Relaxed structures from a DFT study of an adlayer of NH2 on Ni/Si-terminated NiSi(010) (axes b < a < c)

They can include metastable forms and reference structures, such as a clean host or a free molecule. Learned potentials proposed many of the starting structures, and made any amorphous part.

A slab (H24N12Ni40Si40), relaxed in rev-vdW-DF2 with the first 32 atoms held:
116
Lattice="11.2008 0 0 -5.6004 10.3126 0 0 0 22.5" pbc="T T F"
Ni 1.742 0.04 6
Ni 7.342 0.04 6
Si -0.473 0.931 6
Si 5.128 0.931 6
Ni 1.058 2.618 6
Ni 6.659 2.618 6
Si 3.273 3.509 6
Si 8.873 3.509 6
Ni 1.742 5.196 6
Ni 7.343 5.196 6
Si -0.473 6.087 6
Si 5.128 6.087 6
Ni 1.058 7.774 6
Ni 6.659 7.774 6
Si -2.328 8.666 6
Si 3.273 8.666 6
Si 2.328 1.647 7.682
Si 7.928 1.647 7.682
Ni -1.058 2.538 7.682
Ni 4.542 2.538 7.682
Si 0.473 4.225 7.682
Si 6.073 4.225 7.682
Ni -1.742 5.117 7.682
Ni 3.858 5.117 7.682
Si -3.273 6.803 7.682
Si 2.328 6.803 7.682
Ni -1.058 7.695 7.682
Ni 4.542 7.695 7.682
Si 0.473 9.382 7.682
Si 6.073 9.382 7.682
Ni -1.742 10.273 7.682
Ni 3.858 10.273 7.682
Ni 7.318 0.077 9.329
Si -0.45 1.008 9.295
Si 5.117 0.996 9.333
Ni 6.651 2.65 9.317
Ni 1.074 2.654 9.335
Ni 6.667 7.761 9.345
Si 3.214 8.64 9.313
Si -2.36 8.675 9.302
Ni 1.721 0.068 9.375
Si 3.339 3.532 9.426
Si 8.937 3.543 9.412
Ni 1.741 5.176 9.43
Ni 7.349 5.182 9.407
Si 5.109 6.031 9.379
Si -0.495 6.061 9.404
Ni 1.038 7.769 9.385
Ni 3.812 10.301 10.747
Ni 4.533 7.615 10.891
Si 5.848 9.396 10.88
Si 0.383 9.486 10.928
Ni -1.757 10.275 10.921
Si 2.363 1.694 11.015
Si 7.958 1.723 10.968
Si 6.025 4.165 11.009
Si -3.183 6.824 10.973
Si 2.427 6.824 10.999
Ni -1.063 7.757 10.978
Si 0.45 4.149 11.067
Ni -1.102 2.479 11.176
Ni 4.507 2.469 11.232
Ni 3.906 5.092 11.304
Ni -1.667 5.154 11.275
Ni 1.61 0 12.289
Ni 1.099 7.903 12.348
Ni 6.647 7.875 12.326
Ni 7.422 0.003 12.378
Ni 6.738 2.682 12.535
Ni 1.695 5.316 12.549
Ni 7.272 5.31 12.504
Ni 1.042 2.53 12.568
Si -2.375 8.737 12.692
Si 10.638 0.745 12.799
Si 5.371 0.897 12.85
Si 3.072 3.508 12.808
Si 8.779 3.585 12.768
Si -0.536 6.377 12.84
Si 4.925 6.452 12.862
N 3.61 10.188 13.637
Si 2.637 8.644 13.798
N -1.457 10.109 13.862
N 5.939 5.421 14.008
N -1.758 7.35 13.986
H 3.371 0.442 14.105
N 0.406 5.45 14.12
N 0.069 1.74 14.234
H 5.663 4.463 14.249
N 3.898 7.313 14.244
N 5.915 1.927 14.302
H -2.567 6.789 14.292
H 0.142 4.516 14.447
H 9.006 0.432 14.48
N 3.472 3.409 14.587
N 9.115 3.568 14.56
H -0.628 2.369 14.681
H 5.137 2.437 14.762
H 6.271 5.908 14.848
H 3.358 6.614 14.776
H -1.272 7.714 14.816
H -4.703 8.9 14.773
H -1.023 9.835 14.761
H 0.64 1.246 14.924
H 0.772 6.023 14.887
H 4.606 7.716 14.903
H 6.548 1.494 14.979
H 8.276 3.226 15.041
H 3.631 4.327 15.016
H -1.867 4.489 14.95
H 2.679 2.987 15.081
N 1.948 8.678 15.446
H 1.167 9.322 15.575
N 6.108 8.719 15.72
H 5.671 9.595 16.023
H -4.304 8.542 16.348
H 2.575 8.753 16.252

A slab (H28N14Ni40Si40), relaxed in rev-vdW-DF2 with the first 32 atoms held:
122
Lattice="11.2008 0 0 -5.6004 10.3126 0 0 0 22.5" pbc="T T F"
Ni 1.742 0.04 6
Ni 7.342 0.04 6
Si -0.473 0.931 6
Si 5.128 0.931 6
Ni 1.058 2.618 6
Ni 6.659 2.618 6
Si 3.273 3.509 6
Si 8.873 3.509 6
Ni 1.742 5.196 6
Ni 7.343 5.196 6
Si -0.473 6.087 6
Si 5.128 6.087 6
Ni 1.058 7.774 6
Ni 6.659 7.774 6
Si -2.328 8.666 6
Si 3.273 8.666 6
Si 2.328 1.647 7.682
Si 7.928 1.647 7.682
Ni -1.058 2.538 7.682
Ni 4.542 2.538 7.682
Si 0.473 4.225 7.682
Si 6.073 4.225 7.682
Ni -1.742 5.117 7.682
Ni 3.858 5.117 7.682
Si -3.273 6.803 7.682
Si 2.328 6.803 7.682
Ni -1.058 7.695 7.682
Ni 4.542 7.695 7.682
Si 0.473 9.382 7.682
Si 6.073 9.382 7.682
Ni -1.742 10.273 7.682
Ni 3.858 10.273 7.682
Si -0.453 0.996 9.316
Si 5.148 0.996 9.316
Ni 1.757 5.177 9.346
Ni 7.357 5.177 9.346
Si -0.452 6.035 9.341
Si 5.148 6.034 9.341
Ni 1.046 7.766 9.323
Ni 6.646 7.765 9.323
Ni 1.723 0.072 9.43
Ni 7.324 0.072 9.43
Ni 1.076 2.674 9.368
Ni 6.676 2.674 9.368
Si 3.306 3.512 9.375
Si 8.906 3.512 9.375
Si -2.348 8.668 9.368
Si 3.252 8.668 9.368
Ni 3.851 0.018 10.902
Ni 9.452 0.019 10.902
Si -3.201 6.772 10.911
Si 2.399 6.772 10.911
Si 0.284 9.363 10.925
Si 5.884 9.363 10.925
Ni -1.064 7.566 10.952
Ni 4.536 7.566 10.952
Si 2.36 1.741 11.066
Si 7.96 1.74 11.067
Ni -1.032 2.593 11.112
Ni 4.568 2.593 11.112
Si 0.535 4.269 11.13
Si 6.136 4.269 11.131
Ni -1.685 5.087 11.096
Ni 3.916 5.087 11.095
Ni 1.178 7.89 12.306
Ni 6.778 7.89 12.307
Ni -3.837 10.276 12.327
Ni 1.763 10.276 12.328
Si -0.265 0.93 12.502
Si 5.335 0.93 12.503
Ni 1.151 2.696 12.738
Ni 6.752 2.695 12.739
Si 3.248 3.531 12.734
Si 8.849 3.531 12.734
Ni 1.806 5.339 12.688
Ni 7.407 5.339 12.688
Si -1.065 6.771 13.036
Si 4.535 6.771 13.036
N 0.232 5.787 13.872
N 5.833 5.787 13.871
H -0.129 8.85 13.855
H 5.472 8.849 13.857
Si -2.478 9.559 13.876
Si 3.124 9.561 13.877
N -2.518 6.198 14.023
N 3.082 6.198 14.023
N 4.353 0.634 14.134
N 9.956 0.635 14.134
H -0.169 4.876 14.15
H 5.432 4.875 14.149
N -1.009 8.351 14.122
N 4.592 8.35 14.123
H 3.86 1.546 14.257
H 9.463 1.547 14.257
N -1.705 3.457 14.37
N 3.894 3.457 14.371
H -0.732 3.102 14.635
H 4.867 3.102 14.636
H -2.976 6.951 14.555
H 2.624 6.951 14.555
N 0.876 2.68 14.728
N 6.475 2.681 14.728
H -2.217 5.456 14.672
H 3.383 5.456 14.671
H 0.569 6.23 14.738
H 6.17 6.23 14.737
H 5.005 0.588 14.932
H 10.608 0.587 14.931
H 1.338 1.851 15.122
H 6.935 1.852 15.124
H 3.218 3.352 15.128
H 8.82 3.354 15.128
H -0.948 8.115 15.125
H 4.651 8.113 15.126
H 1.318 3.479 15.197
H 6.92 3.481 15.196
N -3.148 9.213 15.495
N 2.456 9.218 15.497
H -4.09 9.572 15.649
H 1.515 9.578 15.653
H -2.597 9.366 16.346
H 3.008 9.368 16.348

A slab (H28N14Ni40Si40), relaxed in rev-vdW-DF2 with the first 32 atoms held:
122
Lattice="11.2008 0 0 -5.6004 10.3126 0 0 0 22.5" pbc="T T F"
Ni 1.742 0.04 6
Ni 7.342 0.04 6
Si -0.473 0.931 6
Si 5.128 0.931 6
Ni 1.058 2.618 6
Ni 6.659 2.618 6
Si 3.273 3.509 6
Si 8.873 3.509 6
Ni 1.742 5.196 6
Ni 7.343 5.196 6
Si -0.473 6.087 6
Si 5.128 6.087 6
Ni 1.058 7.774 6
Ni 6.659 7.774 6
Si -2.328 8.666 6
Si 3.273 8.666 6
Si 2.328 1.647 7.682
Si 7.928 1.647 7.682
Ni -1.058 2.538 7.682
Ni 4.542 2.538 7.682
Si 0.473 4.225 7.682
Si 6.073 4.225 7.682
Ni -1.742 5.117 7.682
Ni 3.858 5.117 7.682
Si -3.273 6.803 7.682
Si 2.328 6.803 7.682
Ni -1.058 7.695 7.682
Ni 4.542 7.695 7.682
Si 0.473 9.382 7.682
Si 6.073 9.382 7.682
Ni -1.742 10.273 7.682
Ni 3.858 10.273 7.682
Si -0.453 0.996 9.315
Si 5.148 0.996 9.315
Ni 1.757 5.177 9.346
Ni 7.358 5.177 9.346
Si -0.452 6.033 9.341
Si 5.148 6.034 9.341
Ni 1.046 7.765 9.324
Ni 6.646 7.765 9.324
Ni 1.724 0.071 9.43
Ni 7.324 0.071 9.43
Ni 1.076 2.674 9.369
Ni 6.676 2.674 9.368
Si 3.306 3.511 9.375
Si 8.906 3.511 9.375
Si -2.348 8.667 9.368
Si 3.252 8.667 9.368
Ni 3.851 0.018 10.901
Ni 9.451 0.018 10.901
Si -3.2 6.77 10.911
Si 2.4 6.771 10.911
Si 0.283 9.363 10.924
Si 5.883 9.363 10.924
Ni -1.063 7.565 10.951
Ni 4.537 7.565 10.952
Si 2.36 1.74 11.066
Si 7.961 1.741 11.066
Ni -1.031 2.593 11.111
Ni 4.569 2.593 11.11
Si 0.536 4.269 11.131
Si 6.137 4.269 11.13
Ni -1.683 5.086 11.098
Ni 3.917 5.087 11.097
Ni 1.181 7.891 12.306
Ni 6.78 7.891 12.303
Ni -3.838 10.275 12.327
Ni 1.763 10.277 12.327
Si -0.265 0.93 12.501
Si 5.335 0.93 12.501
Ni 1.153 2.695 12.739
Ni 6.753 2.695 12.738
Si 3.25 3.529 12.734
Si 8.85 3.529 12.735
Ni 1.808 5.338 12.688
Ni 7.407 5.338 12.688
Si -1.064 6.768 13.035
Si 4.535 6.769 13.036
N 0.235 5.787 13.871
N 5.835 5.788 13.873
H -0.13 8.847 13.857
H 5.47 8.847 13.854
Si -2.477 9.56 13.876
Si 3.121 9.559 13.875
N -2.517 6.196 14.023
N 3.083 6.195 14.023
N 4.355 0.634 14.132
N 9.955 0.632 14.131
H -0.165 4.875 14.15
N -1.01 8.348 14.123
N 4.59 8.349 14.122
H 5.433 4.877 14.152
H 3.861 1.545 14.254
H 9.462 1.544 14.256
N -1.706 3.454 14.371
N 3.897 3.456 14.37
H -0.732 3.101 14.636
H 4.869 3.099 14.635
H -2.974 6.948 14.556
H 2.625 6.947 14.557
N 0.876 2.682 14.728
N 6.476 2.676 14.73
H -2.216 5.454 14.671
H 3.384 5.452 14.671
H 0.572 6.231 14.736
H 6.173 6.233 14.737
H 5.009 0.592 14.928
H 10.607 0.585 14.929
H 6.944 1.849 15.12
H 1.332 1.852 15.127
H 8.818 3.349 15.128
H 3.22 3.351 15.126
H -0.951 8.11 15.125
H 4.648 8.113 15.125
H 1.32 3.481 15.197
H 6.917 3.478 15.198
N -3.147 9.224 15.497
N 2.455 9.221 15.498
H -4.087 9.589 15.648
H 1.515 9.582 15.651
H -2.596 9.371 16.349
H 3.008 9.378 16.347

A slab (H28N14Ni40Si40), relaxed in rev-vdW-DF2 with the first 32 atoms held:
122
Lattice="11.2008 0 0 -5.6004 10.3126 0 0 0 22.5" pbc="T T F"
Ni 1.742 0.04 6
Ni 7.342 0.04 6
Si -0.473 0.931 6
Si 5.128 0.931 6
Ni 1.058 2.618 6
Ni 6.659 2.618 6
Si 3.273 3.509 6
Si 8.873 3.509 6
Ni 1.742 5.196 6
Ni 7.343 5.196 6
Si -0.473 6.087 6
Si 5.128 6.087 6
Ni 1.058 7.774 6
Ni 6.659 7.774 6
Si -2.328 8.666 6
Si 3.273 8.666 6
Si 2.328 1.647 7.682
Si 7.928 1.647 7.682
Ni -1.058 2.538 7.682
Ni 4.542 2.538 7.682
Si 0.473 4.225 7.682
Si 6.073 4.225 7.682
Ni -1.742 5.117 7.682
Ni 3.858 5.117 7.682
Si -3.273 6.803 7.682
Si 2.328 6.803 7.682
Ni -1.058 7.695 7.682
Ni 4.542 7.695 7.682
Si 0.473 9.382 7.682
Si 6.073 9.382 7.682
Ni -1.742 10.273 7.682
Ni 3.858 10.273 7.682
Si -0.444 1.01 9.306
Ni 6.63 2.661 9.304
Ni 1.782 5.131 9.31
Ni 6.617 7.764 9.344
Si -2.42 8.738 9.253
Ni 1.716 0.103 9.372
Ni 7.325 0.091 9.416
Si 5.091 0.958 9.384
Ni 1.097 2.665 9.413
Si 3.327 3.462 9.392
Si 8.93 3.594 9.362
Ni 7.317 5.181 9.406
Si -0.399 6.002 9.365
Si 5.095 6.019 9.389
Ni 1.106 7.769 9.378
Si 3.28 8.668 9.369
Ni -1.059 7.708 10.633
Ni 9.436 0.125 10.884
Si -3.087 6.802 10.86
Si 5.873 9.41 10.943
Si 7.957 1.882 10.963
Si 2.288 6.52 11.039
Ni 4.506 7.519 10.983
Si 0.342 9.39 10.98
Si 2.302 1.629 11.14
Ni -1.031 2.662 11.088
Si 6.072 4.152 11.101
Ni 3.894 4.954 11.13
Ni -1.784 10.221 11.14
Ni 4.528 2.476 11.183
Si 0.588 4.301 11.182
Ni -1.582 5.186 11.246
Ni 2.381 8.581 11.625
Ni 6.671 7.74 12.125
Ni 7.272 0.305 12.298
Si -0.442 1.005 12.54
Ni 7.394 5.346 12.486
Ni 1.555 0.019 12.577
Si 8.835 3.608 12.664
Si -2.54 8.631 12.693
Si 5.21 0.888 12.755
Ni 1.12 2.647 12.785
Ni 6.797 2.715 12.775
Si 3.264 3.387 12.842
Ni 1.857 5.205 12.834
H -0.315 7.728 12.861
Si 4.635 6.792 13.101
N -1.139 7.694 13.495
Si 3.035 9.415 13.681
Si -1.432 5.782 13.845
N 6 5.834 13.884
H 5.422 8.966 13.872
N 3.2 6.138 14.034
N 9.626 0.682 14.085
H 8.923 1.444 14.097
H 5.663 4.929 14.245
N 0.375 5.68 14.188
N 4.597 8.401 14.171
N -1.614 3.869 14.314
H -0.859 8.237 14.331
N -3.263 9.287 14.292
N 4.717 0.523 14.44
N 3.919 3.441 14.479
H 3.781 0.924 14.581
H -0.7 3.324 14.569
H 6.544 6.281 14.636
H 0.699 6.564 14.6
H 2.721 6.87 14.578
H 4.889 3.09 14.682
H 3.522 5.373 14.654
N 0.761 2.626 14.76
N 6.644 2.764 14.773
H -3.909 8.653 14.766
H 0.54 4.952 14.892
H 10.15 0.735 14.974
H 5.322 1.096 15.043
H 8.887 3.687 15.041
H -2.614 9.688 14.978
H 0.937 1.676 15.109
N 2.117 8.965 15.132
H 1.16 9.33 15.119
H 3.28 3.128 15.211
H 7.021 3.603 15.233
H 4.652 8.25 15.19
H 7.08 1.971 15.26
H 1.409 3.211 15.301
N -2.34 6.217 15.318
H -2.323 7.182 15.644
H -2.319 5.58 16.112
H 2.508 9.077 16.072

A slab (H28N14Ni40Si40), relaxed in rev-vdW-DF2 with the first 32 atoms held:
122
Lattice="11.2008 0 0 -5.6004 10.3126 0 0 0 22.5" pbc="T T F"
Ni 1.742 0.04 6
Ni 7.342 0.04 6
Si -0.473 0.931 6
Si 5.128 0.931 6
Ni 1.058 2.618 6
Ni 6.659 2.618 6
Si 3.273 3.509 6
Si 8.873 3.509 6
Ni 1.742 5.196 6
Ni 7.343 5.196 6
Si -0.473 6.087 6
Si 5.128 6.087 6
Ni 1.058 7.774 6
Ni 6.659 7.774 6
Si -2.328 8.666 6
Si 3.273 8.666 6
Si 2.328 1.647 7.682
Si 7.928 1.647 7.682
Ni -1.058 2.538 7.682
Ni 4.542 2.538 7.682
Si 0.473 4.225 7.682
Si 6.073 4.225 7.682
Ni -1.742 5.117 7.682
Ni 3.858 5.117 7.682
Si -3.273 6.803 7.682
Si 2.328 6.803 7.682
Ni -1.058 7.695 7.682
Ni 4.542 7.695 7.682
Si 0.473 9.382 7.682
Si 6.073 9.382 7.682
Ni -1.742 10.273 7.682
Ni 3.858 10.273 7.682
Si -0.483 0.985 9.342
Si 5.188 0.998 9.276
Ni 1.748 5.193 9.344
Si 5.146 6.034 9.342
Ni 6.633 7.758 9.321
Ni 1.698 0.062 9.414
Ni 7.35 0.062 9.423
Ni 1.053 2.679 9.351
Ni 6.693 2.686 9.369
Si 3.29 3.525 9.351
Si 8.919 3.526 9.382
Ni 7.356 5.185 9.356
Si -0.467 6.041 9.357
Ni 1.068 7.752 9.363
Si -2.375 8.645 9.355
Si 3.292 8.666 9.407
Ni 3.848 0.031 10.803
Si 5.875 9.349 10.944
Si 0.258 9.361 10.877
Ni 9.449 0.006 10.979
Si 7.99 1.742 11.049
Si 2.368 1.766 10.997
Si -3.255 6.786 10.957
Si 2.443 6.769 10.95
Ni 4.584 7.534 11.005
Ni -1.102 7.562 10.963
Ni -1.019 2.582 11.119
Ni 4.576 2.593 11.057
Si 0.514 4.283 11.121
Si 6.138 4.278 11.148
Ni -1.707 5.092 11.134
Ni 3.919 5.064 11.076
Ni -3.787 10.3 12.197
Ni 7.284 0 12.279
Ni 1.111 7.848 12.284
Ni 6.808 7.952 12.412
Si 5.234 0.908 12.454
Si -0.24 0.906 12.578
Ni 6.725 2.644 12.705
Ni 1.185 2.706 12.686
Si 3.284 3.492 12.705
Si 8.833 3.471 12.748
Ni 1.818 5.303 12.68
Ni 7.399 5.323 12.721
Si -1.107 6.67 13.043
Si 4.534 6.787 13.113
Si 2.48 8.936 13.724
H -0.246 8.787 13.805
Si -2.597 9.43 13.809
N 0.252 5.768 13.881
N 5.867 5.835 13.937
N 3.13 5.988 14.044
N 4.233 0.548 14.06
N -2.511 6.092 14.072
N -1.105 8.274 14.095
H 3.706 1.437 14.175
H -0.112 4.866 14.226
N 4.214 8.281 14.195
H 4.802 9.164 14.162
N 10.438 0.572 14.262
N 3.964 3.383 14.331
H 5.487 4.929 14.266
H 9.433 0.765 14.362
N -1.722 3.43 14.385
H 4.916 2.969 14.562
H -0.752 3.074 14.563
H 3.5 5.186 14.577
H -2.217 5.279 14.645
N 6.505 2.488 14.689
N 0.992 2.751 14.685
H 0.594 6.281 14.705
H 2.63 6.607 14.692
H -2.941 6.819 14.659
H 6.238 6.32 14.765
H 4.877 0.542 14.87
H -0.264 1.241 14.868
H 6.986 1.632 14.993
H 1.541 1.983 15.095
H 8.836 3.018 15.063
H 3.298 3.259 15.095
H 1.383 3.604 15.104
H -1.024 8.062 15.102
H 6.943 3.255 15.214
H 4.195 7.992 15.185
N 1.94 8.854 15.438
N -3.333 9.163 15.398
H -4.293 9.505 15.459
H 1.061 9.326 15.654
H 2.6 9.076 16.189
H -2.844 9.36 16.276

A slab (H30N15Ni40Si40), relaxed in rev-vdW-DF2 with the first 32 atoms held:
125
Lattice="11.2008 0 0 -5.6004 10.3126 0 0 0 22.5" pbc="T T F"
Ni 1.742 0.04 6
Ni 7.342 0.04 6
Si -0.473 0.931 6
Si 5.128 0.931 6
Ni 1.058 2.618 6
Ni 6.659 2.618 6
Si 3.273 3.509 6
Si 8.873 3.509 6
Ni 1.742 5.196 6
Ni 7.343 5.196 6
Si -0.473 6.087 6
Si 5.128 6.087 6
Ni 1.058 7.774 6
Ni 6.659 7.774 6
Si -2.328 8.666 6
Si 3.273 8.666 6
Si 2.328 1.647 7.682
Si 7.928 1.647 7.682
Ni -1.058 2.538 7.682
Ni 4.542 2.538 7.682
Si 0.473 4.225 7.682
Si 6.073 4.225 7.682
Ni -1.742 5.117 7.682
Ni 3.858 5.117 7.682
Si -3.273 6.803 7.682
Si 2.328 6.803 7.682
Ni -1.058 7.695 7.682
Ni 4.542 7.695 7.682
Si 0.473 9.382 7.682
Si 6.073 9.382 7.682
Ni -1.742 10.273 7.682
Ni 3.858 10.273 7.682
Si -0.475 0.983 9.335
Si 5.184 1.008 9.286
Ni 1.767 5.167 9.325
Si 5.137 6.014 9.347
Si -0.445 6.064 9.336
Ni 6.631 7.744 9.326
Si -2.358 8.656 9.345
Ni 1.7 0.051 9.421
Ni 7.347 0.086 9.377
Ni 1.075 2.665 9.381
Ni 6.682 2.691 9.377
Si 3.314 3.516 9.374
Si 8.908 3.516 9.374
Ni 7.352 5.191 9.386
Ni 1.059 7.785 9.378
Si 3.253 8.67 9.364
Ni 3.88 0.023 10.811
Si 2.387 6.712 10.924
Si -3.186 6.848 10.939
Ni 4.495 7.534 10.934
Si 5.83 9.312 10.925
Si 0.337 9.449 10.934
Ni 9.402 0.004 10.951
Ni -1.063 7.61 10.961
Si 2.357 1.71 11.057
Si 7.936 1.746 11.069
Ni -1.032 2.551 11.101
Ni 4.584 2.607 11.107
Si 0.506 4.301 11.112
Ni -1.683 5.101 11.053
Si 6.172 4.208 11.183
Ni 3.938 5.083 11.167
Ni -3.743 10.129 12.135
Ni 1.075 7.835 12.228
Ni 6.642 7.79 12.348
Si -0.198 0.828 12.539
Si 5.127 0.923 12.503
Ni 7.256 0.069 12.574
Ni 7.48 5.342 12.636
Ni 1.087 2.697 12.655
Si 3.171 3.473 12.675
Si 8.909 3.535 12.691
Ni 1.772 5.316 12.72
Ni 6.79 2.626 12.96
Si 4.396 6.639 13.029
Si -1.046 6.76 13.05
N 5.94 6.107 13.797
Si 2.334 8.688 13.768
N 0.216 5.758 13.919
H -0.262 8.819 13.945
H 4.754 9.028 13.905
Si -2.583 9.528 13.86
N -2.493 6.127 14.014
N 7.569 1.158 14.118
N 4.111 8.214 14.061
N 10.607 0.411 14.243
N 4.26 0.58 14.165
H -0.218 4.874 14.242
H 5.878 5.125 14.226
N 3.136 5.885 14.151
N -1.14 8.316 14.178
H 3.875 1.585 14.348
N 3.75 3.171 14.331
N -1.646 3.44 14.329
H 8.468 1.567 14.39
H 9.608 0.406 14.457
H -2.977 6.863 14.543
H -0.72 2.99 14.551
H 4.713 3.487 14.569
H 3.52 5.058 14.614
H 6.24 6.709 14.579
N 0.934 2.667 14.677
H -2.166 5.396 14.661
H 0.593 6.244 14.744
H -0.163 1.155 14.821
N 6.389 3.577 14.756
H 4.941 0.417 14.923
H 2.722 6.484 14.878
H 7.042 0.979 14.979
H 1.587 1.961 15.039
H 3.078 3.343 15.078
H 8.9 3.33 15.104
H 1.234 3.554 15.1
H 7.222 4.081 15.079
H 4.247 7.971 15.055
H -1.136 8.063 15.179
H -4.399 9.573 15.347
N -3.436 9.221 15.379
H 6.241 2.869 15.491
N 1.916 8.496 15.501
H 0.968 8.725 15.799
H 2.564 8.829 16.22
H -3.024 9.416 16.296

A slab (H30N15Ni40Si40), relaxed in rev-vdW-DF2 with the first 32 atoms held:
125
Lattice="11.2008 0 0 -5.6004 10.3126 0 0 0 22.5" pbc="T T F"
Ni 1.742 0.04 6
Ni 7.342 0.04 6
Si -0.473 0.931 6
Si 5.128 0.931 6
Ni 1.058 2.618 6
Ni 6.659 2.618 6
Si 3.273 3.509 6
Si 8.873 3.509 6
Ni 1.742 5.196 6
Ni 7.343 5.196 6
Si -0.473 6.087 6
Si 5.128 6.087 6
Ni 1.058 7.774 6
Ni 6.659 7.774 6
Si -2.328 8.666 6
Si 3.273 8.666 6
Si 2.328 1.647 7.682
Si 7.928 1.647 7.682
Ni -1.058 2.538 7.682
Ni 4.542 2.538 7.682
Si 0.473 4.225 7.682
Si 6.073 4.225 7.682
Ni -1.742 5.117 7.682
Ni 3.858 5.117 7.682
Si -3.273 6.803 7.682
Si 2.328 6.803 7.682
Ni -1.058 7.695 7.682
Ni 4.542 7.695 7.682
Si 0.473 9.382 7.682
Si 6.073 9.382 7.682
Ni -1.742 10.273 7.682
Ni 3.858 10.273 7.682
Si -0.444 0.982 9.308
Si 5.159 0.996 9.301
Si 8.894 3.515 9.348
Ni 1.766 5.176 9.33
Si -0.451 6.075 9.344
Ni 1.721 0.05 9.422
Ni 7.343 0.079 9.38
Ni 1.086 2.675 9.385
Ni 6.668 2.684 9.352
Si 3.32 3.531 9.373
Ni 7.339 5.188 9.376
Si 5.122 6.019 9.362
Ni 6.637 7.734 9.352
Ni 1.047 7.783 9.383
Si -2.34 8.654 9.368
Si 3.248 8.656 9.364
Ni 3.874 0.015 10.877
Ni 9.426 0.012 10.901
Si 2.375 6.734 10.943
Si -3.172 6.821 10.948
Si 5.846 9.312 10.912
Si 0.316 9.441 10.92
Si 2.387 1.727 11.041
Si 7.951 1.756 11.011
Ni -1.692 5.067 11.009
Ni 4.488 7.54 10.956
Ni -1.082 7.596 11.002
Ni -1.018 2.552 11.063
Ni 4.597 2.589 11.094
Si 0.507 4.322 11.125
Si 6.157 4.199 11.164
Ni 3.921 5.084 11.189
Ni 0.998 7.825 12.226
Ni -3.789 10.202 12.156
Ni 6.623 7.752 12.36
Ni 7.298 0.073 12.466
Si -0.248 0.849 12.523
Si 5.114 0.914 12.57
Ni 1.099 2.684 12.631
Ni 7.488 5.298 12.61
Si 3.185 3.461 12.69
Si 8.943 3.505 12.664
Ni 1.753 5.34 12.737
Ni 6.839 2.605 12.909
Si 4.34 6.608 13.061
Si -1.023 6.852 13.168
Si 2.236 8.679 13.749
N 5.917 6.105 13.795
Si -3.209 8.901 13.751
H 4.663 9.013 13.819
N 7.635 1.109 14.02
N 0.24 5.815 14.006
N -2.451 5.969 13.996
N 4.022 8.22 14.034
N 10.588 0.41 14.229
H 5.867 5.113 14.184
N 3.102 5.893 14.186
N 4.713 0.607 14.305
H 8.525 1.547 14.271
N 3.784 3.34 14.327
N -1.605 3.373 14.298
N -1.491 8.283 14.318
H -0.915 9.165 14.309
H 3.7 0.725 14.434
H -0.157 4.931 14.365
H 9.599 0.374 14.48
H -0.648 2.984 14.516
H 4.798 3.434 14.516
H -2.063 5.17 14.521
N 0.988 2.632 14.642
H 3.386 4.965 14.58
H -2.993 6.546 14.647
H 6.203 6.685 14.601
N 6.476 3.531 14.716
H -0.175 1.144 14.811
H 0.679 6.315 14.789
H 7.129 0.887 14.882
H 5.164 1.313 14.891
H 2.714 6.484 14.929
H 1.565 1.84 14.956
H 3.288 2.764 14.998
H 7.275 4.107 14.999
H 4.186 8.024 15.034
H 8.947 3.233 15.074
H 1.423 3.461 15.062
H -1.551 7.967 15.297
N -3.925 8.872 15.375
H -4.795 9.418 15.401
H 6.412 2.841 15.481
N 1.773 8.559 15.459
H 0.83 8.88 15.683
H 2.408 8.86 16.202
H -3.385 9.025 16.228
